Relaxed surfaces of GeMo3 (Pm-3n)

Miller indices refer to the conventional cell with roughly a = 4.9 Å. A slab's termination, or an adsorbate's site, needn't be the most stable one. Unless it was free, the lattice is the bulk crystal's, which may come from another functional.

A (100) slab (8 Ge and 24 Mo atoms), relaxed in RPBE:
32
Lattice="7.0466 0 0 0 7.0466 0 0 0 24.5454" pbc="T T F"
Mo 1.762 1.762 7.582
Ge 6.961 3.609 8.343
Ge 3.609 6.961 8.343
Mo 6.213 0.951 8.709
Mo 4.357 2.572 8.709
Mo 2.572 4.357 8.709
Mo 0.951 6.213 8.709
Mo 5.285 5.285 9.572
Mo 1.762 1.762 9.849
Mo 4.373 0.891 11.017
Mo 6.197 2.632 11.017
Mo 0.891 4.373 11.017
Mo 2.632 6.197 11.017
Ge 3.537 3.537 11.071
Ge 7.033 7.033 11.071
Mo 5.285 5.285 12.126
Mo 1.762 1.762 12.42
Ge 3.51 0.013 13.475
Mo 6.155 0.85 13.528
Mo 4.414 2.674 13.528
Ge 0.013 3.51 13.475
Mo 2.674 4.414 13.528
Mo 0.85 6.155 13.528
Mo 5.285 5.285 14.696
Mo 1.762 1.762 14.973
Mo 4.474 0.833 15.837
Mo 6.095 2.69 15.837
Mo 0.833 4.474 15.837
Mo 2.69 6.095 15.837
Ge 0.086 0.086 16.202
Ge 3.437 3.437 16.202
Mo 5.285 5.285 16.963

A (100) slab with H added as an adsorbate (8 Ge, 1 H and 24 Mo atoms), relaxed in RPBE with the first 17 atoms held:
33
Lattice="7.0466 0 0 0 7.0466 0 0 0 24.5454" pbc="T T F"
Mo 1.762 1.762 6.332
Ge 6.961 3.609 7.093
Ge 3.609 6.961 7.093
Mo 6.213 0.951 7.459
Mo 4.357 2.572 7.459
Mo 2.572 4.357 7.459
Mo 0.951 6.213 7.459
Mo 5.285 5.285 8.322
Mo 1.762 1.762 8.599
Mo 4.373 0.891 9.767
Mo 6.197 2.632 9.767
Ge 3.537 3.537 9.821
Mo 0.891 4.373 9.767
Mo 2.632 6.197 9.767
Ge 7.033 7.033 9.821
Mo 5.285 5.285 10.876
Mo 1.762 1.762 11.17
Ge 3.512 0.011 12.24
Ge 0.01 3.513 12.221
Mo 6.152 0.854 12.275
Mo 4.405 2.66 12.273
Mo 2.669 4.417 12.275
Mo 0.863 6.165 12.273
Mo 5.288 5.282 13.446
Mo 1.762 1.762 13.726
Mo 4.486 0.868 14.612
Mo 6.104 2.683 14.591
Mo 0.84 4.466 14.591
Mo 2.656 6.084 14.612
Ge 0.077 0.078 14.929
Ge 3.445 3.447 14.929
Mo 5.302 5.267 15.715
H 3.856 6.714 16.076

A (100) slab with H added as an adsorbate (8 Ge, 1 H and 24 Mo atoms), relaxed in RPBE with the first 17 atoms held:
33
Lattice="7.0466 0 0 0 7.0466 0 0 0 24.5454" pbc="T T F"
Mo 1.762 1.762 6.332
Ge 6.961 3.609 7.093
Ge 3.609 6.961 7.093
Mo 6.213 0.951 7.459
Mo 4.357 2.572 7.459
Mo 2.572 4.357 7.459
Mo 0.951 6.213 7.459
Mo 5.285 5.285 8.322
Mo 1.762 1.762 8.599
Mo 4.373 0.891 9.767
Mo 6.197 2.632 9.767
Ge 3.537 3.537 9.821
Mo 0.891 4.373 9.767
Mo 2.632 6.197 9.767
Ge 7.033 7.033 9.821
Mo 5.285 5.285 10.876
Mo 1.762 1.762 11.17
Ge 3.52 0.013 12.221
Ge 0.004 3.51 12.22
Mo 6.164 0.855 12.267
Mo 4.406 2.668 12.268
Mo 2.667 4.415 12.29
Mo 0.857 6.155 12.29
Mo 5.285 5.285 13.453
Mo 1.762 1.762 13.715
Mo 4.466 0.827 14.583
Mo 6.105 2.696 14.583
Mo 0.845 4.478 14.645
Mo 2.679 6.092 14.645
Ge 0.042 0.106 14.886
Ge 3.483 3.417 14.887
Mo 5.286 5.285 15.729
H 1.761 5.285 16.106

A (100) slab with N added as an adsorbate (8 Ge, 24 Mo and 1 N atoms), relaxed in RPBE with the first 17 atoms held:
33
Lattice="7.0466 0 0 0 7.0466 0 0 0 24.5454" pbc="T T F"
Mo 1.762 1.762 6.332
Ge 6.961 3.609 7.093
Ge 3.609 6.961 7.093
Mo 6.213 0.951 7.459
Mo 4.357 2.572 7.459
Mo 2.572 4.357 7.459
Mo 0.951 6.213 7.459
Mo 5.285 5.285 8.322
Mo 1.762 1.762 8.599
Mo 4.373 0.891 9.767
Mo 6.197 2.632 9.767
Ge 3.537 3.537 9.821
Mo 0.891 4.373 9.767
Mo 2.632 6.197 9.767
Ge 7.033 7.033 9.821
Mo 5.285 5.285 10.876
Mo 1.762 1.762 11.17
Mo 6.148 0.864 12.245
Mo 2.659 4.421 12.245
Ge 3.524 7.046 12.209
Mo 4.407 2.672 12.282
Ge 0.014 3.509 12.264
Mo 0.852 6.163 12.282
Mo 5.293 5.277 13.46
Mo 1.74 1.783 13.703
Mo 4.429 0.84 14.581
Mo 2.683 6.141 14.581
Mo 6.062 2.658 14.661
Mo 0.865 4.508 14.661
Ge 0.03 0.091 14.874
Ge 3.433 3.494 14.874
Mo 5.322 5.248 15.837
N 6.665 3.905 16.133
